Relaxed structures from a DFT study of Al substituting for Co at the Σ11 (113)[1-10] symmetric tilt grain boundary in fluorite CoSi2

They can include metastable forms and reference structures, such as a clean host or a free molecule. Learned potentials proposed many of the starting structures, and made any amorphous part.

A slab (AlCo59Si120, net moment 0.6 μB), relaxed in r2SCAN with the first 26 atoms held:
180
Lattice="9.3966 6.233 0 -5.638 6.233 0 0 0 36.9" pbc="T T F"
Si 1.898 6.158 16.86
Si 3.777 12.391 16.86
Si -1.894 6.297 16.988
Si 5.623 6.297 16.988
Co -0.006 2.196 17.152
Co 1.874 8.429 17.152
Si -3.769 4.502 17.34
Si 3.748 4.502 17.34
Si -0.004 4.662 17.339
Si 1.875 10.895 17.339
Co -3.834 6.801 18.39
Co 3.683 6.801 18.39
Co 0.057 6.857 18.439
Co 7.574 6.857 18.439
Si -1.757 2.994 18.504
Si 1.75 2.966 18.503
Si 0.123 9.226 18.504
Si 3.63 9.199 18.503
Si -3.775 4.689 19.567
Si 3.742 4.689 19.567
Si 0.009 4.753 19.599
Si 1.889 10.986 19.599
Si -1.894 6.41 19.857
Si 5.624 6.41 19.857
Si 0.006 0.122 19.954
Si 1.886 6.355 19.954
Si -0.046 3.308 6.502
Si 1.834 9.541 6.502
Co 0.043 5.592 6.836
Co 7.56 5.592 6.836
Si 0.107 7.9 7.226
Si 7.625 7.9 7.226
Si 1.734 1.738 7.258
Si 3.613 7.971 7.258
Si -1.784 6.137 7.972
Si 5.734 6.137 7.972
Si -5.604 6.227 7.971
Si 1.913 6.227 7.971
Co -1.922 8.365 8.243
Co 5.595 8.365 8.243
Co -0.018 2.237 8.614
Co 1.861 8.47 8.614
Si -3.781 4.382 8.699
Si 3.736 4.382 8.698
Si 0.026 4.477 8.771
Si 1.906 10.71 8.771
Si -1.976 2.722 9.588
Si 1.93 2.734 9.623
Si -0.096 8.955 9.588
Si 3.809 8.967 9.623
Co -1.923 5.003 9.905
Co 1.917 5.003 9.946
Co 5.594 5.003 9.905
Co 3.797 11.236 9.946
Si -1.897 7.275 10.334
Si 5.621 7.275 10.334
Si -0.006 0.996 10.456
Si 1.873 7.228 10.457
Si -0.017 5.571 11.12
Si 7.501 5.571 11.12
Si -3.75 5.572 11.176
Si 3.768 5.572 11.176
Co 1.9 1.593 11.616
Co -0.039 7.818 11.598
Co 3.779 7.826 11.616
Co 7.478 7.818 11.599
Si -1.896 3.873 11.955
Si 1.89 3.88 11.966
Si 5.622 3.873 11.955
Si 3.769 10.113 11.966
Si -0.013 2.16 12.794
Si -1.883 8.397 12.834
Si 1.866 8.393 12.794
Si 5.634 8.397 12.834
Co -0.008 4.466 13.11
Co 1.871 10.7 13.11
Co -3.758 4.452 13.177
Co 3.759 4.452 13.177
Si -3.767 6.714 13.621
Si 0 6.715 13.613
Si 3.751 6.714 13.621
Si 7.517 6.715 13.613
Si -1.875 5.024 14.346
Si 1.865 5.026 14.338
Si 5.642 5.024 14.346
Si 3.744 11.259 14.338
Co -0.006 1.048 14.875
Co -1.88 7.261 14.885
Co 1.873 7.281 14.874
Co 5.638 7.261 14.884
Si 3.762 3.315 15.136
Si -0.011 3.357 15.059
Si 5.642 9.548 15.136
Si 1.869 9.59 15.059
Si 1.946 1.595 16.058
Si 3.825 7.829 16.056
Si 7.436 7.85 16.075
Si -0.081 7.85 16.075
Co -1.856 3.929 16.399
Co 1.845 3.88 16.38
Co 5.661 3.929 16.399
Co 3.724 10.113 16.38
Co 1.869 4.015 20.516
Co -1.878 4.078 20.497
Co 5.642 4.079 20.501
Co 3.749 10.25 20.518
Si 1.874 1.737 20.763
Si -0.007 8.001 20.758
Si 3.765 7.973 20.765
Si 7.512 7.998 20.757
Si -0.014 3.446 21.736
Si 3.764 3.458 21.741
Si 5.643 9.69 21.744
Si 1.869 9.692 21.752
Co -0.009 1.176 21.949
Co -1.886 7.414 21.929
Co 1.88 7.416 21.946
Co 5.645 7.414 21.939
Si -1.895 5.171 22.518
Si 1.881 5.165 22.506
Si 5.637 5.171 22.524
Si 3.755 11.396 22.514
Si -3.762 6.853 23.215
Si -0.005 6.855 23.202
Si 3.764 6.851 23.209
Si 7.516 6.862 23.243
Co -3.772 4.591 23.723
Co -0.003 4.592 23.684
Co 3.753 4.594 23.716
Co 1.884 10.838 23.719
Si -0.009 2.297 24.011
Si -1.901 8.523 24.026
Si 1.886 8.537 24.011
Si 5.648 8.521 24.041
Si -1.875 4.004 24.864
Si 1.867 4.002 24.878
Si 5.639 4.025 24.886
Si 3.75 10.26 24.915
Co 1.83 1.715 25.238
Co 0.015 7.972 25.21
Co 3.749 7.956 25.225
Co 7.554 7.97 25.277
Si 0.009 5.728 25.64
Si -3.794 5.708 25.711
Si 3.753 5.71 25.706
Si 7.543 5.717 25.71
Si -1.889 7.373 26.368
Si 5.64 7.392 26.431
Si 1.873 7.423 26.46
Si 0.002 1.188 26.568
Co -1.855 5.137 26.852
Co 1.84 5.144 26.907
Co 5.668 5.164 26.903
Co 3.723 11.386 27.004
Si 1.859 2.838 27.227
Si 0.032 9.113 27.208
Si 3.736 9.065 27.185
Si -1.852 2.855 27.281
Si 3.781 4.516 28.005
Si -3.677 4.56 28.025
Si -0.055 4.58 28.024
Si 1.797 10.812 28.211
Co -1.867 8.502 28.285
Co 5.589 8.514 28.402
Co 1.878 8.563 28.526
Co 0.05 2.409 28.717
Si 1.855 6.339 28.841
Si -1.833 6.254 28.897
Si 0.056 0.085 28.996
Si 5.573 6.242 28.954
Co 3.817 10.154 29.262
Si -0.062 8.005 29.524
Si 3.736 7.838 29.648
Si 7.435 8.035 29.597
Si 2.058 1.655 29.699
Al 1.471 4.091 30.039
Co 3.592 5.525 29.978
Co -3.708 5.644 29.966
Si 3.896 3.295 30.445
Si 5.847 9.717 30.426

A slab (AlCo59Si120, net moment 1 μB), relaxed in r2SCAN with the first 26 atoms held:
180
Lattice="9.3966 6.233 0 -5.638 6.233 0 0 0 36.9" pbc="T T F"
Si 1.898 6.158 16.86
Si 3.777 12.391 16.86
Si -1.894 6.297 16.988
Si 5.623 6.297 16.988
Co -0.006 2.196 17.152
Co 1.874 8.429 17.152
Si -3.769 4.502 17.34
Si 3.748 4.502 17.34
Si -0.004 4.662 17.339
Si 1.875 10.895 17.339
Co -3.834 6.801 18.39
Co 3.683 6.801 18.39
Co 0.057 6.857 18.439
Co 7.574 6.857 18.439
Si -1.757 2.994 18.504
Si 1.75 2.966 18.503
Si 0.123 9.226 18.504
Si 3.63 9.199 18.503
Si -3.775 4.689 19.567
Si 3.742 4.689 19.567
Si 0.009 4.753 19.599
Si 1.889 10.986 19.599
Si -1.894 6.41 19.857
Si 5.624 6.41 19.857
Si 0.006 0.122 19.954
Si 1.886 6.355 19.954
Si -0.046 3.308 6.502
Si 1.833 9.541 6.502
Co 0.043 5.592 6.835
Co 7.56 5.593 6.836
Si 0.107 7.9 7.225
Si 7.625 7.9 7.226
Si 1.733 1.738 7.258
Si 3.613 7.971 7.258
Si -1.783 6.137 7.972
Si 5.734 6.137 7.972
Si -5.604 6.228 7.971
Si 1.913 6.227 7.971
Co -1.922 8.365 8.243
Co 5.595 8.365 8.243
Co -0.018 2.237 8.615
Co 1.861 8.47 8.614
Si -3.781 4.382 8.699
Si 3.736 4.382 8.698
Si 0.026 4.478 8.77
Si 1.905 10.71 8.771
Si -1.976 2.723 9.588
Si 1.93 2.734 9.623
Si -0.096 8.956 9.588
Si 3.809 8.967 9.623
Co -1.923 5.003 9.905
Co 1.917 5.003 9.946
Co 5.594 5.003 9.905
Co 3.797 11.236 9.946
Si -1.897 7.276 10.334
Si 5.621 7.275 10.334
Si -0.006 0.995 10.457
Si 1.873 7.229 10.456
Si -0.017 5.571 11.12
Si 7.501 5.571 11.12
Si -3.75 5.572 11.176
Si 3.767 5.572 11.176
Co 1.9 1.593 11.616
Co -0.039 7.818 11.598
Co 3.779 7.826 11.616
Co 7.478 7.818 11.598
Si -1.896 3.873 11.955
Si 1.89 3.88 11.966
Si 5.621 3.873 11.955
Si 3.769 10.113 11.966
Si -0.014 2.16 12.794
Si -1.883 8.397 12.834
Si 1.866 8.393 12.794
Si 5.634 8.397 12.834
Co -0.008 4.467 13.11
Co 1.871 10.7 13.11
Co -3.758 4.452 13.176
Co 3.759 4.452 13.176
Si -3.767 6.714 13.621
Si 0 6.715 13.613
Si 3.751 6.714 13.621
Si 7.517 6.715 13.613
Si -1.875 5.024 14.346
Si 1.865 5.026 14.338
Si 5.642 5.024 14.346
Si 3.744 11.259 14.338
Co -0.007 1.048 14.874
Co -1.88 7.261 14.885
Co 1.873 7.281 14.874
Co 5.637 7.261 14.885
Si 3.762 3.315 15.135
Si -0.011 3.357 15.059
Si 5.642 9.548 15.136
Si 1.868 9.591 15.059
Si 1.945 1.595 16.057
Si 3.825 7.828 16.057
Si -0.081 7.85 16.075
Si 7.436 7.851 16.075
Co -1.856 3.929 16.399
Co 1.845 3.88 16.38
Co 5.661 3.929 16.399
Co 3.724 10.113 16.38
Co 1.867 4.014 20.515
Co -1.877 4.078 20.497
Co 5.641 4.077 20.496
Co 3.749 10.248 20.517
Si 1.878 1.736 20.761
Si -0.006 8 20.76
Si 3.76 7.971 20.762
Si 7.515 8 20.76
Si -0.015 3.448 21.744
Si 3.764 3.452 21.736
Si 1.868 9.684 21.743
Si 5.645 9.692 21.744
Co -1.884 7.41 21.931
Co 5.641 7.415 21.934
Co -0.002 1.178 21.955
Co 1.876 7.412 21.952
Si -1.885 5.168 22.52
Si 1.875 5.162 22.507
Si 5.634 5.171 22.516
Si 3.762 11.395 22.51
Si -3.756 6.85 23.218
Si 3.762 6.848 23.202
Si -0.009 6.858 23.22
Si 7.514 6.861 23.23
Co -3.758 4.593 23.722
Co -0.002 4.595 23.699
Co 3.752 4.589 23.704
Co 1.882 10.833 23.7
Si -0.008 2.297 24.026
Si -1.895 8.52 24.032
Si 1.867 8.535 24.015
Si 5.635 8.522 24.036
Si -1.872 4.016 24.894
Si 1.87 4.003 24.88
Si 5.643 4.02 24.875
Si 3.753 10.246 24.886
Co 1.851 1.705 25.246
Co 3.728 7.95 25.222
Co 0.002 7.974 25.234
Co 7.532 7.969 25.259
Si -3.763 5.697 25.717
Si 0.019 5.726 25.667
Si 3.745 5.716 25.668
Si 7.555 5.716 25.677
Si -1.883 7.396 26.443
Si 5.629 7.413 26.427
Si -0.016 1.167 26.528
Si 1.858 7.407 26.481
Co -1.818 5.14 26.912
Co 1.835 5.139 26.913
Co 5.692 5.173 26.88
Co 3.736 11.355 26.941
Si 1.812 2.822 27.211
Si 0.026 9.105 27.229
Si 3.708 9.057 27.179
Si -1.892 2.85 27.264
Si 3.829 4.559 27.889
Si -3.683 4.567 28.032
Si 1.813 10.774 28.149
Si -0.034 4.531 28.154
Co 5.54 8.524 28.417
Co -1.915 8.611 28.362
Co -0.025 2.298 28.627
Co 1.871 8.512 28.571
Si 0.04 0.055 28.929
Si -1.873 6.322 28.903
Si 1.731 6.323 28.902
Si 5.684 6.28 28.9
Co 2.068 4.119 29.195
Co 3.773 10.209 29.23
Si -0.116 8.039 29.548
Si 7.407 8.072 29.602
Si 1.95 1.73 29.758
Si 3.733 7.955 29.801
Co -3.748 5.671 29.971
Al 3.775 5.475 30.417
Si 5.755 9.72 30.456
Si 3.681 2.991 30.782

A slab (AlCo59Si120), relaxed in r2SCAN with the first 26 atoms held:
180
Lattice="9.3966 6.233 0 -5.638 6.233 0 0 0 36.9" pbc="T T F"
Si 1.898 6.158 16.86
Si 3.777 12.391 16.86
Si -1.894 6.297 16.988
Si 5.623 6.297 16.988
Co -0.006 2.196 17.152
Co 1.874 8.429 17.152
Si -3.769 4.502 17.34
Si 3.748 4.502 17.34
Si -0.004 4.662 17.339
Si 1.875 10.895 17.339
Co -3.834 6.801 18.39
Co 3.683 6.801 18.39
Co 0.057 6.857 18.439
Co 7.574 6.857 18.439
Si -1.757 2.994 18.504
Si 1.75 2.966 18.503
Si 0.123 9.226 18.504
Si 3.63 9.199 18.503
Si -3.775 4.689 19.567
Si 3.742 4.689 19.567
Si 0.009 4.753 19.599
Si 1.889 10.986 19.599
Si -1.894 6.41 19.857
Si 5.624 6.41 19.857
Si 0.006 0.122 19.954
Si 1.886 6.355 19.954
Si 1.913 9.253 6.347
Al 7.495 5.519 6.433
Si -0.007 3.336 6.466
Co 0.048 5.583 6.846
Si 7.569 8.019 7.114
Si 1.772 1.782 7.235
Si 0.099 7.88 7.217
Si 3.682 7.899 7.273
Si 5.542 6.103 7.908
Si -1.778 6.131 7.979
Si -5.565 6.196 7.978
Si 1.896 6.214 7.992
Co -1.919 8.372 8.249
Co 5.641 8.373 8.288
Co -0.034 2.182 8.519
Co 1.889 8.485 8.567
Si -3.774 4.382 8.705
Si 3.756 4.383 8.701
Si 0.025 4.436 8.78
Si 1.893 10.695 8.826
Si -1.932 2.725 9.609
Si 1.889 2.727 9.616
Si -0.075 8.953 9.58
Si 3.822 8.98 9.618
Co -1.916 5.009 9.916
Co 1.924 5 9.939
Co 5.605 5.008 9.924
Co 3.791 11.25 9.956
Si -1.896 7.283 10.332
Si 5.633 7.275 10.337
Si -0.002 1.029 10.442
Si 1.874 7.242 10.434
Si -0.005 5.569 11.116
Si 7.505 5.577 11.142
Si -3.753 5.574 11.177
Si 3.767 5.57 11.178
Co 1.901 1.597 11.617
Co -0.032 7.817 11.592
Co 3.774 7.829 11.608
Co 7.486 7.821 11.607
Si -1.896 3.875 11.957
Si 1.893 3.881 11.961
Si 5.623 3.874 11.953
Si 3.77 10.115 11.967
Si -0.008 2.162 12.791
Si -1.878 8.398 12.828
Si 1.866 8.392 12.793
Si 5.634 8.396 12.825
Co -0.005 4.467 13.113
Co 1.873 10.696 13.124
Co -3.758 4.454 13.181
Co 3.76 4.454 13.181
Si -3.764 6.716 13.617
Si 0.001 6.718 13.607
Si 3.752 6.718 13.614
Si 7.518 6.715 13.616
Si -1.872 5.026 14.347
Si 1.867 5.027 14.338
Si 5.643 5.024 14.345
Si 3.747 11.261 14.34
Co -0.005 1.048 14.874
Co -1.879 7.262 14.886
Co 1.874 7.279 14.875
Co 5.636 7.262 14.884
Si 3.761 3.314 15.136
Si -0.011 3.357 15.06
Si 5.642 9.547 15.135
Si 1.87 9.585 15.063
Si 1.946 1.595 16.057
Si 3.824 7.828 16.055
Si 7.435 7.849 16.077
Si -0.08 7.851 16.072
Co -1.856 3.929 16.399
Co 1.845 3.879 16.381
Co 5.66 3.929 16.4
Co 3.725 10.113 16.382
Co 1.869 4.016 20.518
Co -1.876 4.079 20.499
Co 5.641 4.078 20.499
Co 3.748 10.249 20.518
Si 1.879 1.738 20.76
Si -0.006 8 20.757
Si 3.758 7.971 20.759
Si 7.512 8 20.758
Si -0.013 3.453 21.745
Si 3.764 3.459 21.744
Si 1.866 9.686 21.745
Si 5.643 9.692 21.745
Co -0.004 1.18 21.95
Co -1.882 7.415 21.931
Co 1.875 7.413 21.95
Co 5.636 7.415 21.93
Si -1.888 5.171 22.521
Si 1.877 5.164 22.51
Si 5.63 5.171 22.52
Si 3.756 11.397 22.509
Si -3.758 6.849 23.204
Si 3.76 6.849 23.203
Si -0.007 6.861 23.221
Si 7.511 6.861 23.22
Co -3.765 4.593 23.724
Co -0.002 4.601 23.704
Co 3.752 4.593 23.724
Co 1.878 10.834 23.703
Si -0.01 2.301 24.013
Si -1.892 8.521 24.03
Si 1.869 8.535 24.013
Si 5.626 8.521 24.03
Si -1.875 4.027 24.89
Si 1.869 4.01 24.887
Si 5.643 4.027 24.89
Si 3.748 10.242 24.886
Co 1.844 1.705 25.225
Co 3.723 7.938 25.225
Co 0.012 7.976 25.238
Co 7.529 7.976 25.238
Si -3.77 5.705 25.711
Si 0.033 5.728 25.675
Si 3.747 5.705 25.711
Si 7.55 5.728 25.675
Si -1.886 7.407 26.418
Si 5.631 7.407 26.418
Si -0.024 1.166 26.505
Si 1.855 7.399 26.505
Co 1.842 5.126 26.945
Co -1.815 5.177 26.904
Co 5.702 5.177 26.904
Co 3.721 11.359 26.945
Si 1.808 2.824 27.177
Si -1.876 2.875 27.232
Si 0.004 9.108 27.232
Si 3.687 9.057 27.177
Si -3.681 4.614 28.015
Si 3.836 4.614 28.015
Si -0.068 4.55 28.167
Si 1.812 10.783 28.167
Co -1.944 8.599 28.338
Co 5.573 8.599 28.337
Co -0.043 2.297 28.575
Co 1.836 8.53 28.575
Si 0.012 0.059 28.933
Si -1.862 6.331 28.939
Si 1.891 6.292 28.933
Si 5.655 6.331 28.939
Co 1.912 3.968 29.231
Co 3.792 10.201 29.231
Si -0.124 8.045 29.567
Si 7.394 8.045 29.568
Si 1.912 1.696 29.655
Si 3.791 7.929 29.654
Co -3.761 5.688 29.97
Co 3.757 5.688 29.97
Si 3.923 3.504 30.416
Si 5.802 9.737 30.416
